Relaxed surfaces of Ag2In2Te3S (C2)

Miller indices refer to the conventional cell with roughly a = 13.9 Å, b = 6.5 Å, c = 6.4 Å, beta = 115.8°. A slab's termination, or an adsorbate's site, needn't be the most stable one. Unless it was free, the lattice is the bulk crystal's, which may come from another functional.

A (210) slab (10 Ag, 10 In, 5 S and 15 Te atoms), relaxed in r2SCAN+rVV10 with the first 8 atoms held:
40
Lattice="6.272 0 0 0.2177 17.7369 0 0 0 23.5526" pbc="T T F"
In 4.832 14.248 11.632
Te 6.246 3.13 11.695
Ag 5.019 5.608 11.678
In 4.902 9.754 11.693
Te 0.243 12.034 11.659
Te 0.218 16.507 11.733
S 0.109 7.722 11.813
Ag 4.498 0.939 11.92
Te 0.315 12.081 6.861
Te 0.258 7.473 6.961
Te 0.478 16.289 7.001
S 0.203 3.271 7.463
Ag 5.577 0.953 7.752
In 5.388 9.882 7.788
Ag 5.28 14.203 8.036
In 5.273 5.302 8.072
Ag 1.698 12.297 9.237
Te 3.338 0.802 9.409
In 1.827 16.278 9.356
In 1.667 2.973 9.465
Te 3.207 9.821 9.466
Te 3.067 5.446 9.643
Ag 1.296 7.701 9.556
S 3.335 14.259 9.616
S 2.927 0.966 13.895
In 1.706 3.212 13.9
Te 3.254 5.488 13.852
Te 3.212 14.225 13.93
In 1.501 7.718 13.996
Te 3.267 9.92 13.955
Ag 1.689 16.567 14.118
Ag 1.328 11.984 14.203
In 5.004 0.907 15.168
In 5.428 14.067 15.541
Ag 5.317 5.56 15.62
Ag 5.49 10.098 15.613
Te 0.093 3.071 16.184
S 0.264 12.191 16.446
Te 6.409 16.518 16.444
Te 0.338 7.753 16.451

A (30-1) slab (10 Ag, 10 In, 5 S and 15 Te atoms), relaxed in r2SCAN+rVV10:
40
Lattice="6.3662 0 0 0 17.7579 0 0 0 23.2705" pbc="T T F"
Te 4.64 4.563 6.688
Te 4.503 8.875 7.067
Te 4.632 13.376 7.21
S 4.76 0.075 7.262
Ag 3.673 2.24 7.74
Ag 3.549 15.815 7.86
In 3.371 6.509 8.014
In 3.365 11.137 8.165
Te 1.299 2.443 9.199
Ag 5.822 4.636 9.16
In 6.035 0.144 9.297
Ag 6.14 8.355 9.281
S 1.485 6.529 9.586
Te 1.063 10.988 9.586
In 6.105 13.513 9.583
Te 1.434 15.689 9.565
Ag 3.144 11.292 11.428
In 2.787 2.321 11.516
Te 4.558 8.873 11.541
Te 4.571 4.507 11.635
S 4.612 13.386 11.635
Te 4.558 0.142 11.729
In 2.787 6.694 11.755
Ag 3.144 15.481 11.843
S 1.485 2.486 13.684
Te 1.434 11.083 13.705
In 6.105 13.26 13.688
Te 1.063 15.785 13.685
Ag 6.14 0.66 13.99
In 6.035 8.87 13.974
Ag 5.822 4.378 14.11
Te 1.299 6.571 14.071
In 3.365 15.636 15.106
In 3.371 2.506 15.257
Ag 3.549 10.958 15.411
Ag 3.673 6.775 15.53
S 4.76 8.94 16.009
Te 4.632 13.396 16.06
Te 4.503 0.14 16.204
Te 4.64 4.452 16.582

A (101) slab (8 Ag, 8 In, 4 S and 12 Te atoms), relaxed in r2SCAN+rVV10 with the first 16 atoms held:
32
Lattice="6.3662 0 0 0 17.4477 0 0 0 21.6266" pbc="T T F"
Te 4.142 0.039 6.022
Te 4.29 4.6 6.06
Te 4.509 8.747 6.108
S 4.629 13.254 6.09
Ag 5.475 2.271 6.836
In 5.601 15.435 6.824
In 5.541 11.146 6.872
Ag 5.886 6.473 7.141
Ag 3.158 13.144 8.169
Te 1.391 2.246 8.379
In 2.961 8.753 8.439
In 2.961 4.54 8.468
S 1.586 6.647 8.454
Te 1.391 11.047 8.528
Te 1.47 15.37 8.454
Ag 3.158 0.149 8.738
S 4.797 0.161 10.624
Te 4.687 13.185 10.551
Ag 0.386 6.446 10.671
Te 4.644 8.735 10.689
In 6.235 2.298 10.76
Te 4.569 4.582 10.776
In 6.205 15.603 10.769
Ag 6.325 10.954 10.989
Ag 2.775 0.313 12.012
In 2.465 13.086 12.173
In 2.441 8.827 12.336
Ag 2.293 4.591 12.352
S 1.489 11.028 13.018
Te 1.43 15.462 13.049
Te 1.209 2.197 13.135
Te 1.024 6.811 13.333

A (101) slab with CO added as an adsorbate (8 Ag, 1 C, 8 In, 1 O, 4 S and 12 Te atoms), relaxed in r2SCAN+rVV10 with the first 16 atoms held:
34
Lattice="6.3662 0 0 0 17.4477 0 0 0 21.6266" pbc="T T F"
Te 4.142 0.039 6.022
Te 4.29 4.6 6.06
Te 4.509 8.747 6.108
S 4.629 13.254 6.09
Ag 5.475 2.271 6.836
In 5.601 15.435 6.824
In 5.541 11.146 6.872
Ag 5.886 6.473 7.141
Ag 3.158 13.144 8.169
Te 1.391 2.246 8.379
In 2.961 8.753 8.439
In 2.961 4.54 8.468
S 1.586 6.647 8.454
Te 1.391 11.047 8.528
Te 1.47 15.37 8.454
Ag 3.158 0.149 8.738
Te 4.7 13.186 10.54
S 4.782 0.155 10.637
Te 4.703 8.775 10.635
Ag 0.352 6.416 10.654
In 6.229 2.297 10.755
Te 4.549 4.57 10.789
In 6.208 15.612 10.764
Ag 0.02 11.003 11.028
Ag 2.759 0.315 12.029
In 2.478 13.081 12.149
Ag 2.251 4.592 12.341
In 2.633 8.839 12.437
S 1.553 11.022 13.048
Te 1.18 2.194 13.142
Te 1.416 15.426 13.05
Te 1.041 6.868 13.304
C 4.219 8.987 14.536
O 4.619 8.964 15.586
